Relaxed crystal structures

BaMgGa3 (I-4m2), relaxed in r2SCAN:
{"group": "I-4m2", "cell": {"a": 4.543, "c": 11.483}, "sites": [["Ba", "2a", 0, 0, 0], ["Mg", "2c", 0, 0.5, 0.25], ["Ga", "2d", 0, 0.5, 0.75], ["Ga", "4e", 0, 0, 0.3854]]}

CsMg4Ga2Ge2 (P4/mmm), relaxed in r2SCAN:
{"group": "P4/mmm", "cell": {"a": 4.739, "c": 9.306}, "sites": [["Cs", "1d", 0.5, 0.5, 0.5], ["Ga", "1a", 0, 0, 0], ["Ga", "1c", 0.5, 0.5, 0], ["Mg", "4i", 0, 0.5, 0.1889], ["Ge", "2g", 0, 0, 0.3433]]}

K4MgGa5 (Imm2), relaxed in r2SCAN:
{"group": "Imm2", "cell": {"a": 14.216, "b": 6.211, "c": 6.572}, "sites": [["Mg", "2a", 0, 0, 0.32], ["Ga", "2a", 0, 0, 0.722], ["Ga", "4d", 0, 0.3002, 0.0107], ["Ga", "4c", 0.1322, 0, 0.0085], ["K", "4c", 0.3863, 0, 0.0358], ["K", "4c", 0.2584, 0, 0.5272]]}

Ba3MgGa5 (R32), relaxed in r2SCAN:
{"group": "R32", "cell": {"a": 7.811, "c": 15.475}, "sites": [["Mg", "3a", 0, 0, 0], ["Ga", "6c", 0, 0, 0.3311], ["Ga", "9d", 0.3482, 0, 0], ["Ba", "9e", 0.6726, 0, 0.5]]}

BaMgGa (P4/nmm), relaxed in PBEsol:
{"group": "P4/nmm", "origin": 2, "cell": {"a": 4.718, "c": 7.91}, "sites": [["Mg", "2a", 0.75, 0.25, 0], ["Ga", "2c", 0.25, 0.25, 0.2028], ["Ba", "2c", 0.25, 0.25, 0.6583]]}

Ba3Mg4Ga4 (I4/mmm), relaxed in r2SCAN:
{"group": "I4/mmm", "cell": {"a": 4.767, "c": 27.466}, "sites": [["Ba", "2a", 0, 0, 0], ["Ba", "4e", 0, 0, 0.2977], ["Mg", "8g", 0, 0.5, 0.1033], ["Ga", "4e", 0, 0, 0.4546], ["Ga", "4e", 0, 0, 0.1616]]}

Ba2MgGa3 (P6/mmm), relaxed in r2SCAN:
{"group": "P6/mmm", "cell": {"a": 9.156, "c": 5.168}, "sites": [["Ba", "1a", 0, 0, 0], ["Ba", "3f", 0.5, 0, 0], ["Mg", "2d", "1/3", "2/3", 0.5], ["Ga", "6m", 0.1581, 0.3162, 0.5]]}

SrMgGa (P4/nmm), relaxed in r2SCAN:
{"group": "P4/nmm", "origin": 2, "cell": {"a": 4.642, "c": 7.726}, "sites": [["Mg", "2a", 0.75, 0.25, 0], ["Ga", "2c", 0.25, 0.25, 0.2151], ["Sr", "2c", 0.25, 0.25, 0.66]]}

BaMgGa (Pnma), relaxed in r2SCAN:
{"group": "Pnma", "cell": {"a": 8.451, "b": 5.001, "c": 8.462}, "sites": [["Ba", "4c", 0.0096, 0.25, 0.6788], ["Mg", "4c", 0.1471, 0.25, 0.0713], ["Ga", "4c", 0.3049, 0.25, 0.3927]]}

BaMgGa (P-62m), relaxed in r2SCAN:
{"group": "P-62m", "cell": {"a": 8.121, "c": 4.797}, "sites": [["Ba", "3f", 0.5766, 0, 0], ["Mg", "3g", 0.2284, 0, 0.5], ["Ga", "1a", 0, 0, 0], ["Ga", "2d", "1/3", "2/3", 0.5]]}
